Relaxed surfaces of CsSrI3 (Pnma)

Miller indices refer to the conventional cell with roughly a = 10.8 Å, b = 4.9 Å, c = 18.3 Å. A slab's termination, or an adsorbate's site, needn't be the most stable one. Unless it was free, the lattice is the bulk crystal's, which may come from another functional.

A (101) slab (8 Cs, 24 I and 8 Sr atoms), relaxed in r2SCAN:
40
Lattice="4.9457 0 0 0 21.0501 0 0 0 35.151" pbc="T T F"
I 3.709 20.319 8.268
Cs 1.236 1.839 9.483
I 1.236 5.795 9.59
I 1.236 16.16 9.799
Sr 3.709 18.268 10.635
Cs 3.709 13.455 11.102
Sr 3.709 5.963 11.706
I 3.709 9.391 11.677
I 1.236 19.963 12.137
I 3.709 2.806 12.328
I 3.709 16.519 13.604
Sr 1.236 9.566 13.946
I 1.236 12.783 13.88
I 1.236 6.292 13.996
Sr 1.236 18.304 14.982
Cs 1.236 2.32 15.294
I 3.709 20.242 15.979
I 3.709 9.514 16.116
Cs 3.709 13.708 16.787
I 3.709 4.484 17.467
I 1.236 16.566 17.684
Cs 1.236 7.342 18.364
I 1.236 11.536 19.035
I 1.236 0.808 19.172
Cs 3.709 18.731 19.857
Sr 3.709 2.746 20.169
Sr 3.709 11.484 21.204
I 3.709 14.758 21.155
I 3.709 8.267 21.271
I 1.236 4.531 21.547
I 1.236 18.245 22.823
I 3.709 1.087 23.014
Sr 1.236 15.087 23.445
I 1.236 11.659 23.474
Cs 1.236 7.595 24.049
Sr 1.236 2.782 24.516
I 3.709 4.89 25.352
I 3.709 15.255 25.561
Cs 3.709 19.211 25.668
I 1.236 0.731 26.883

A (001) slab (4 Cs, 12 I and 4 Sr atoms), relaxed in r2SCAN:
20
Lattice="4.9457 0 0 0 10.753 0 0 0 33.2765" pbc="T T F"
I 1.236 3.507 8.258
Cs 3.709 6.103 9.271
I 3.709 10.36 10.15
Sr 1.236 1.771 10.902
I 1.236 7.103 12.108
I 3.709 3.523 12.247
Sr 3.709 9.004 13.21
I 1.236 0.32 13.976
Cs 1.236 4.528 15.279
I 3.709 7.542 16.055
I 3.709 2.165 17.221
Cs 1.236 9.904 17.998
I 1.236 5.697 19.301
Sr 3.709 3.628 20.067
I 3.709 8.899 21.03
I 1.236 1.726 21.168
Sr 1.236 7.147 22.375
I 3.709 4.984 23.127
Cs 3.709 0.727 24.006
I 1.236 8.884 25.018

A (100) slab (4 Cs, 12 I and 4 Sr atoms), relaxed in r2SCAN with the first 8 atoms held:
20
Lattice="4.9457 0 0 0 18.0964 0 0 0 27.6664" pbc="T T F"
Sr 3.709 8 12.025
I 3.709 0.143 12.086
Cs 1.236 3.18 13.013
I 3.709 10.958 13.567
I 1.236 7.138 14.1
Cs 3.709 14.917 14.653
Sr 1.236 10.097 15.641
I 1.236 17.953 15.581
I 3.709 16.017 8.324
Cs 3.709 12.245 9.727
I 1.236 9.296 10.168
Sr 1.236 16.921 10.276
I 3.709 5.059 10.878
I 1.236 14.17 11.81
I 3.709 3.927 15.857
I 1.236 13.038 16.789
Sr 3.709 1.176 17.391
I 3.709 8.801 17.498
Cs 1.236 5.852 17.939
I 1.236 2.079 19.343

A (102) slab (16 Cs, 48 I and 16 Sr atoms), relaxed in r2SCAN with the first 34 atoms held:
80
Lattice="9.8914 0 0 0 28.1068 0 0 0 30.2266" pbc="T T F"
Sr 3.709 3.405 12.646
Sr 8.655 3.405 12.646
Cs 3.709 20.842 12.708
Cs 8.655 20.842 12.708
I 1.236 13.028 12.784
I 6.182 13.028 12.784
I 1.236 23.922 12.758
I 6.182 23.922 12.758
I 1.236 5.548 13.323
I 6.182 5.548 13.323
I 3.709 16.738 13.597
I 8.655 16.738 13.597
Cs 3.709 26.687 14.112
Cs 8.655 26.687 14.112
Cs 1.236 9.648 15.113
Cs 6.182 9.648 15.113
I 1.236 19.597 15.628
I 6.182 19.597 15.628
I 3.709 2.68 15.902
I 8.655 2.68 15.902
I 3.709 23.307 16.441
I 8.655 23.307 16.441
I 3.709 12.413 16.467
I 8.655 12.413 16.467
Cs 1.236 15.493 16.518
Cs 6.182 15.493 16.518
Sr 1.236 4.822 16.579
Sr 6.182 4.822 16.579
I 3.709 6.983 16.84
I 8.655 6.983 16.84
I 1.236 27.263 17.138
I 6.182 27.263 17.138
Sr 3.709 20.222 17.712
Sr 8.655 20.222 17.712
Cs 6.182 1.465 8.623
I 1.236 10.965 8.826
I 6.182 11.009 8.811
I 3.656 22.671 8.774
I 8.708 22.671 8.774
I 3.709 15.036 9.511
I 8.655 15.036 9.511
I 3.784 4.393 9.621
I 8.58 4.393 9.621
Sr 6.182 24.45 9.633
Sr 1.236 24.596 9.64
Cs 1.236 7.345 9.841
I 3.788 26.826 9.794
I 8.576 26.826 9.794
Cs 6.182 7.418 9.863
I 1.236 19.179 10.463
I 6.182 19.191 10.454
Sr 3.708 12.022 10.716
Sr 8.657 12.022 10.716
Sr 1.236 16.219 11.412
Sr 6.182 16.227 11.409
I 3.702 9.085 12.295
I 8.662 9.085 12.295
I 6.182 1.266 12.533
I 1.236 1.268 12.553
Sr 1.236 24.312 18.489
Sr 6.182 24.298 18.504
I 3.748 17.233 18.941
I 8.616 17.233 18.941
Cs 3.71 0.804 19.359
Cs 8.654 0.804 19.359
Sr 3.728 12.02 19.573
Sr 8.636 12.02 19.573
I 1.236 4.028 19.785
I 6.182 4.034 19.788
I 1.236 21.227 19.81
I 6.182 21.258 19.755
I 6.182 9.649 19.911
I 1.236 9.68 19.941
I 3.699 25.276 20.483
I 8.666 25.276 20.483
Cs 3.704 6.816 20.572
Cs 8.66 6.816 20.572
I 6.182 13.81 20.618
I 1.236 13.809 20.684
Cs 1.236 17.712 21.521
